Relaxed structures: I4/mmm WSi2(110) on Cmcm ScGe2(010)

5 cells of WSi2(110) on 6 of ScGe2(010), with [001] along [100]; the film is strained by +0.1% and −0.8% in the plane and +0.3% along its normal. The learned potential PET-MAD placed the film on the substrate, for up to three pairs of terminations. DFT then relaxed up to 6 Å on each side of the interface, with the rest of the substrate held and the rest of the film rigid, and the same atoms of each slab alone.

The interface (48 Ge, 24 Sc, 60 Si and 30 W atoms), relaxed in r2SCAN+rVV10:
162
Lattice="0 7.7362 0 -11.3323 -3.8681 0 0 0 40.32" pbc="T T F"
Ge -10.389 -1.935 7.077
Ge -6.612 -1.935 7.077
Ge -8.494 0.009 7.085
Ge -4.716 0.009 7.085
Ge -0.939 0.009 7.085
Ge -10.389 1.933 7.077
Ge -6.612 1.933 7.077
Ge -2.835 1.933 7.077
Ge -8.494 3.877 7.085
Ge -4.716 3.877 7.085
Ge -0.939 3.877 7.085
Ge -2.835 5.801 7.077
Sc -8.501 -1.935 9.353
Sc -8.501 1.933 9.353
Sc -4.723 1.933 9.353
Sc -0.946 1.933 9.353
Sc -4.723 5.801 9.353
Sc -0.946 5.801 9.353
Ge -10.387 0 9.94
Ge -6.61 0 9.94
Ge -2.832 0 9.94
Ge -10.387 3.868 9.94
Ge -6.61 3.868 9.94
Ge -2.832 3.868 9.94
Ge -8.499 0 11.655
Ge -4.722 0 11.655
Ge -0.944 0 11.655
Ge -8.499 3.868 11.655
Ge -4.722 3.868 11.655
Ge -0.944 3.868 11.655
Sc -10.388 -1.934 12.346
Sc -6.611 -1.934 12.346
Sc -10.388 1.934 12.346
Sc -6.611 1.934 12.346
Sc -2.833 1.934 12.346
Sc -2.833 5.802 12.346
Ge -10.388 0 14.53
Ge -6.611 0 14.53
Ge -2.833 0 14.53
Ge -10.388 3.868 14.53
Ge -6.611 3.868 14.53
Ge -2.833 3.868 14.53
Ge -8.499 -1.934 14.571
Ge -8.499 1.934 14.571
Ge -4.722 1.934 14.571
Ge -0.944 1.934 14.571
Ge -4.722 5.802 14.571
Ge -0.944 5.802 14.571
Sc -8.496 0.012 16.723
Sc -8.503 3.853 16.724
Sc -4.722 0.008 16.758
Sc -0.945 -0.01 16.757
Sc -4.722 3.861 16.757
Sc -0.944 3.873 16.757
Ge -10.395 -1.937 17.417
Ge -6.603 -1.935 17.416
Ge -2.848 1.931 17.426
Ge -2.819 5.801 17.426
Ge -10.44 1.93 17.457
Ge -6.559 1.934 17.456
Ge -8.499 -1.937 19.12
Ge -8.499 1.932 19.057
Ge -0.955 1.935 19.168
Ge -4.711 5.796 19.169
Ge -4.803 1.932 19.453
Ge -0.862 5.799 19.455
Sc -10.298 -0.006 19.642
Sc -6.698 -0.006 19.646
Sc -2.832 -0.003 19.606
Sc -10.301 3.87 19.647
Sc -6.699 3.868 19.641
Sc -2.833 3.866 19.597
Si -8.496 0.679 21.784
Si -8.496 3.175 21.783
W -8.496 -1.941 21.894
Si -4.016 0.656 21.922
W -1.67 1.925 21.922
Si -4.015 3.197 21.919
Si -1.644 4.525 21.919
W -3.989 5.797 21.922
Si -1.644 7.065 21.92
W -10.767 1.928 22.049
W -6.225 1.926 22.048
Si -10.768 -3.231 22.116
Si -10.767 -0.654 22.112
Si -6.223 -0.652 22.114
Si -6.224 4.507 22.112
Si -3.958 -0.658 24.184
Si -8.496 -0.646 24.166
Si -1.701 0.643 24.183
Si -10.756 0.655 24.24
Si -6.235 0.655 24.24
W -8.496 1.927 24.233
W -3.943 1.927 24.217
Si -10.757 3.198 24.241
Si -6.235 3.198 24.24
Si -1.702 3.211 24.182
Si -8.495 4.499 24.166
Si -3.957 4.51 24.182
W -1.716 5.794 24.218
W -10.755 -1.941 24.256
W -6.237 -1.942 24.256
Si -10.76 -3.228 26.514
W -8.496 -1.942 26.48
Si -10.761 -0.655 26.514
Si -6.231 -0.655 26.514
Si -8.496 0.645 26.485
Si -3.957 0.644 26.49
W -10.768 1.927 26.497
W -6.223 1.926 26.496
W -1.693 1.926 26.481
Si -8.495 3.208 26.486
Si -3.958 3.209 26.49
Si -6.231 4.508 26.514
Si -1.701 4.512 26.49
W -3.966 5.794 26.481
Si -1.702 7.077 26.491
W -10.762 -1.942 28.761
W -6.229 -1.942 28.761
Si -8.495 -0.66 28.76
Si -3.962 -0.66 28.76
Si -10.762 0.645 28.761
Si -6.229 0.645 28.761
Si -1.696 0.645 28.761
W -8.496 1.926 28.761
W -3.963 1.926 28.761
Si -10.762 3.208 28.76
Si -6.229 3.208 28.76
Si -1.696 3.208 28.76
Si -8.495 4.513 28.761
Si -3.962 4.513 28.761
W -1.696 5.794 28.761
Si -10.762 -3.232 31.042
W -8.495 -1.941 30.967
Si -10.762 -0.65 31.042
Si -6.229 -0.65 31.042
Si -8.495 0.636 31.042
Si -3.962 0.636 31.042
W -10.762 1.927 30.967
W -6.229 1.927 30.967
W -1.696 1.927 30.967
Si -8.496 3.218 31.042
Si -3.963 3.218 31.042
Si -6.229 4.504 31.042
Si -1.696 4.504 31.042
W -3.962 5.795 30.967
Si -1.697 7.086 31.042
W -10.759 -1.942 33.17
W -6.227 -1.942 33.17
W -8.493 1.926 33.17
W -3.96 1.926 33.17
W -1.694 5.794 33.17
Si -8.494 -0.684 33.33
Si -3.961 -0.684 33.33
Si -10.762 0.673 33.336
Si -6.229 0.673 33.336
Si -1.696 0.673 33.336
Si -10.76 3.184 33.33
Si -6.227 3.184 33.33
Si -1.694 3.184 33.33
Si -8.495 4.541 33.336
Si -3.962 4.541 33.336

The strained slab of I4/mmm WSi2(110) alone (60 Si and 30 W atoms), relaxed in r2SCAN+rVV10:
90
Lattice="0 7.7362 0 -11.3323 -3.8681 0 0 0 25.6" pbc="T T F"
Si -10.741 -3.216 7.082
Si -10.78 -0.68 7.082
Si -6.247 -0.68 7.082
Si -8.475 0.652 7.082
Si -3.942 0.652 7.082
Si -8.514 3.188 7.082
Si -3.981 3.188 7.082
Si -6.208 4.52 7.082
Si -1.675 4.52 7.082
Si -1.714 7.056 7.082
W -8.494 -1.948 7.228
W -10.761 1.92 7.228
W -6.228 1.92 7.228
W -1.695 1.92 7.228
W -3.961 5.788 7.228
W -10.761 -1.948 9.412
W -6.228 -1.948 9.412
Si -8.494 -0.665 9.363
Si -3.961 -0.665 9.363
Si -10.761 0.638 9.364
Si -6.228 0.637 9.364
Si -1.695 0.638 9.364
W -8.494 1.92 9.412
W -3.961 1.92 9.412
Si -10.76 3.203 9.363
Si -6.228 3.203 9.363
Si -1.695 3.203 9.363
Si -8.494 4.506 9.364
Si -3.962 4.506 9.364
W -1.695 5.788 9.412
Si -10.761 -3.235 11.652
W -8.494 -1.947 11.66
Si -10.761 -0.659 11.652
Si -6.228 -0.659 11.652
Si -8.494 0.633 11.652
Si -3.961 0.633 11.652
W -10.761 1.921 11.66
W -6.228 1.921 11.66
W -1.695 1.921 11.66
Si -8.494 3.21 11.652
Si -3.961 3.21 11.652
Si -6.228 4.501 11.652
Si -1.695 4.501 11.652
W -3.961 5.789 11.66
Si -1.695 7.078 11.652
W -10.761 -1.946 13.926
W -6.228 -1.946 13.926
Si -8.493 -0.664 13.926
Si -3.961 -0.664 13.926
Si -10.76 0.64 13.926
Si -6.227 0.641 13.926
Si -1.694 0.64 13.926
W -8.494 1.922 13.926
W -3.961 1.922 13.926
Si -10.76 3.204 13.926
Si -6.227 3.204 13.926
Si -1.694 3.204 13.926
Si -8.494 4.509 13.926
Si -3.961 4.509 13.926
W -1.695 5.79 13.926
W -8.493 -1.945 16.132
W -10.76 1.923 16.132
W -6.227 1.923 16.132
W -1.694 1.923 16.132
W -3.961 5.791 16.132
Si -10.76 -3.236 16.208
Si -10.761 -0.655 16.207
Si -6.228 -0.655 16.207
Si -8.494 0.632 16.208
Si -3.961 0.632 16.208
Si -8.494 3.213 16.207
Si -3.962 3.213 16.207
Si -6.227 4.5 16.208
Si -1.694 4.5 16.208
Si -1.695 7.081 16.207
W -10.758 -1.947 18.335
W -6.225 -1.947 18.335
W -8.492 1.921 18.335
W -3.958 1.921 18.335
W -1.692 5.79 18.335
Si -8.492 -0.689 18.495
Si -3.959 -0.689 18.495
Si -10.76 0.669 18.501
Si -6.227 0.669 18.501
Si -1.694 0.669 18.501
Si -10.759 3.179 18.495
Si -6.226 3.179 18.495
Si -1.693 3.179 18.495
Si -8.494 4.537 18.501
Si -3.961 4.537 18.501

The interface (48 Ge, 24 Sc, 60 Si and 30 W atoms), relaxed in r2SCAN+rVV10:
162
Lattice="0 7.7362 0 -11.3323 -3.8681 0 0 0 40.32" pbc="T T F"
Sc -8.505 0.001 7.088
Sc -4.727 0.001 7.088
Sc -0.95 0.001 7.088
Sc -8.505 3.869 7.088
Sc -4.727 3.869 7.088
Sc -0.95 3.869 7.088
Ge -10.393 -1.934 7.306
Ge -6.616 -1.934 7.306
Ge -10.393 1.934 7.306
Ge -6.616 1.934 7.306
Ge -2.838 1.934 7.306
Ge -2.838 5.802 7.306
Ge -8.501 -1.938 9.139
Ge -8.501 1.93 9.139
Ge -4.723 1.93 9.139
Ge -0.946 1.93 9.139
Ge -4.723 5.799 9.139
Ge -0.946 5.799 9.139
Sc -10.39 -0.006 9.873
Sc -6.613 -0.006 9.873
Sc -2.835 -0.006 9.873
Sc -10.39 3.862 9.873
Sc -6.613 3.862 9.873
Sc -2.835 3.862 9.873
Ge -10.388 -1.934 12.024
Ge -6.611 -1.934 12.024
Ge -10.388 1.934 12.024
Ge -6.611 1.934 12.024
Ge -2.833 1.934 12.024
Ge -2.833 5.802 12.024
Ge -8.499 0 12.065
Ge -4.722 0 12.065
Ge -0.944 0 12.065
Ge -8.499 3.868 12.065
Ge -4.722 3.868 12.065
Ge -0.944 3.868 12.065
Sc -8.499 -1.934 14.249
Sc -8.499 1.934 14.249
Sc -4.722 1.934 14.249
Sc -0.944 1.934 14.249
Sc -4.722 5.802 14.249
Sc -0.944 5.802 14.249
Ge -10.388 0 14.94
Ge -6.611 0 14.94
Ge -2.833 0 14.94
Ge -10.388 3.868 14.94
Ge -6.611 3.868 14.94
Ge -2.833 3.868 14.94
Ge -8.508 -0.037 16.608
Ge -4.721 -0.024 16.638
Ge -0.938 -0.029 16.608
Ge -8.516 3.876 16.602
Ge -4.721 3.875 16.596
Ge -0.926 3.879 16.6
Sc -6.641 1.917 17.322
Sc -2.805 1.925 17.31
Sc -6.657 -1.969 17.417
Sc -10.454 -1.932 17.417
Sc -10.326 1.939 17.418
Sc -2.784 5.77 17.419
Ge -4.715 1.866 19.272
Ge -6.484 -0.078 19.547
Ge -2.959 -0.066 19.528
Ge -6.543 3.836 19.502
Ge -2.892 3.844 19.503
Ge -4.719 5.692 19.461
Ge -8.575 -1.903 19.579
Ge -10.37 -0.049 19.552
Ge -8.389 2.088 19.602
Ge -1.055 2.07 19.598
Ge -10.409 3.811 19.557
Ge -0.878 5.846 19.581
W -4.717 -0.851 21.821
Si -4.718 1.801 21.753
Si -7.017 0.503 21.913
Si -2.413 0.499 21.904
Si -0.16 1.747 21.949
Si -9.256 4.337 21.875
Si -4.719 4.309 21.896
Si -0.176 4.338 21.872
Si -6.997 -2.113 21.97
W -9.244 -0.827 21.977
Si -9.275 1.747 21.957
W -7.008 3.077 21.985
W -2.427 3.076 21.986
Si -2.436 5.623 21.965
W -0.188 6.907 21.986
Si -4.715 0.473 24.144
Si -4.715 5.638 24.137
Si -9.255 -2.109 24.18
W -6.966 -0.812 24.186
W -2.465 -0.813 24.187
Si -9.239 0.464 24.199
Si -0.193 0.464 24.199
Si -6.969 1.768 24.189
Si -2.46 1.767 24.187
W -9.253 3.046 24.212
W -4.716 3.045 24.191
W -0.176 3.045 24.21
Si -6.994 4.329 24.185
Si -2.437 4.33 24.184
Si -0.175 5.627 24.182
W -4.716 -0.819 26.444
Si -4.715 1.769 26.45
Si -4.715 4.33 26.449
Si -6.976 -2.099 26.461
W -9.242 -0.82 26.456
Si -6.978 0.462 26.463
Si -2.453 0.462 26.462
Si -9.25 1.769 26.462
Si -0.18 1.77 26.461
W -6.981 3.05 26.454
W -2.449 3.05 26.454
Si -9.248 4.33 26.468
Si -0.183 4.33 26.468
Si -2.453 5.637 26.459
W -0.189 6.916 26.456
Si -9.247 -2.1 28.725
W -6.982 -0.819 28.725
W -2.449 -0.819 28.725
Si -9.247 0.463 28.725
Si -4.714 0.463 28.725
Si -0.181 0.463 28.725
Si -6.981 1.768 28.725
Si -2.448 1.768 28.725
W -9.248 3.049 28.725
W -4.715 3.049 28.725
W -0.182 3.049 28.725
Si -6.981 4.331 28.725
Si -2.448 4.331 28.725
Si -4.715 5.636 28.725
Si -0.182 5.636 28.725
W -9.247 -0.818 30.931
W -4.714 -0.818 30.931
W -6.981 3.05 30.931
W -2.448 3.05 30.931
W -0.181 6.918 30.931
Si -6.981 -2.109 31.007
Si -6.982 0.472 31.006
Si -2.449 0.472 31.006
Si -9.248 1.759 31.007
Si -4.715 1.759 31.007
Si -0.182 1.759 31.007
Si -9.248 4.34 31.006
Si -4.715 4.34 31.006
Si -0.182 4.34 31.006
Si -2.448 5.627 31.007
W -6.979 -0.819 33.134
W -2.446 -0.819 33.134
W -9.245 3.049 33.134
W -4.712 3.049 33.134
W -0.179 3.049 33.134
Si -9.247 -2.072 33.3
Si -9.246 0.438 33.294
Si -4.713 0.438 33.294
Si -0.18 0.438 33.294
Si -6.981 1.796 33.3
Si -2.448 1.796 33.3
Si -6.979 4.306 33.294
Si -2.447 4.306 33.294
Si -4.715 5.664 33.3
Si -0.182 5.664 33.3
